Relaxed structures: InGaSSe2

In InGaSSe2, a fraction x of the Ga atoms was replaced by Al. Every composition used one cell of 10 atoms with 2 of these sites, and the atoms and the lattice relaxed.

InGaSSe2 (Cc), relaxed in AM05 (VASP):
{"group": "Cc", "cell": {"a": 6.925, "b": 11.792, "c": 6.91, "beta": 110.17}, "sites": [["Ga", "4a", 0.2526, 0.4155, 0.5001], ["In", "4a", 0.2483, 0.1021, 0.5016], ["S", "4a", 0.1268, 0.2704, 0.6208], ["Se", "4a", 0.1279, 0.0944, 0.0957], ["Se", "4a", 0.1547, 0.406, 0.1215]]}

AlIn2GaS2Se4 (P1), relaxed in r2SCAN (our DFT code):
10
Lattice="1.1566 -3.255 5.9247 -1.1555 3.259 5.9268 -6.8961 0.0382 -0.0006" pbc="T T T"
In -0.018 0.018 1.739
Se -4.396 0.835 1.873
Se -0.938 0.8 4.067
In -3.455 0.029 4.187
S 0.036 -2.445 5.672
S -4.549 0.812 6.184
Se -1.08 0.633 7.799
Al -3.438 -0.001 7.881
Ga 0.009 -0.02 9.891
Se -4.508 0.649 9.964

AlIn2GaS2Se4 (P1), relaxed in PBEsol (our DFT code):
10
Lattice="1.1267 -3.2103 5.8436 -1.1296 3.2193 5.8491 -6.8012 0.0123 0.0018" pbc="T T T"
In -0.028 0.027 1.718
Se -4.301 0.785 1.794
In -3.414 0.022 4.133
Se -0.89 0.765 4.072
S -0.029 -2.378 5.59
S -4.541 0.826 6.102
Se -1.032 0.605 7.634
Al -3.396 -0.007 7.776
Ga 0.003 -0.013 9.758
Se -4.416 0.606 9.895

AlIn2GaS2Se4 (P1), relaxed in AM05 (VASP):
10
Lattice="1.1723 -3.2592 5.8969 -1.1763 3.2646 5.9007 -6.9198 0.0685 0.0023" pbc="T T T"
In -0.021 0.021 1.74
Se -4.417 0.852 1.855
Se -0.947 0.805 4.061
In -3.467 0.046 4.162
S 0.047 -2.451 5.648
S -4.57 0.829 6.149
Se -1.087 0.641 7.751
Al -3.454 0.017 7.851
Ga 0.004 -0.017 9.843
Se -4.531 0.672 9.936

AlInSSe2 (Cc), relaxed in PBEsol (our DFT code):
{"group": "Cc", "cell": {"a": 6.824, "b": 11.695, "c": 6.814, "beta": 109.68}, "sites": [["Al", "4a", 0.2534, 0.4152, 0.4999], ["In", "4a", 0.2462, 0.1036, 0.5011], ["S", "4a", 0.1246, 0.2724, 0.626], ["Se", "4a", 0.1292, 0.0967, 0.0917], ["Se", "4a", 0.1568, 0.4049, 0.1211]]}

AlInSSe2 (Cc), relaxed in AM05 (VASP):
{"group": "Cc", "cell": {"a": 6.942, "b": 11.801, "c": 6.93, "beta": 110.57}, "sites": [["Al", "4a", 0.2536, 0.4156, 0.4996], ["In", "4a", 0.2469, 0.103, 0.5004], ["S", "4a", 0.131, 0.2718, 0.6201], ["Se", "4a", 0.1256, 0.0928, 0.0955], ["Se", "4a", 0.1531, 0.4089, 0.1242]]}
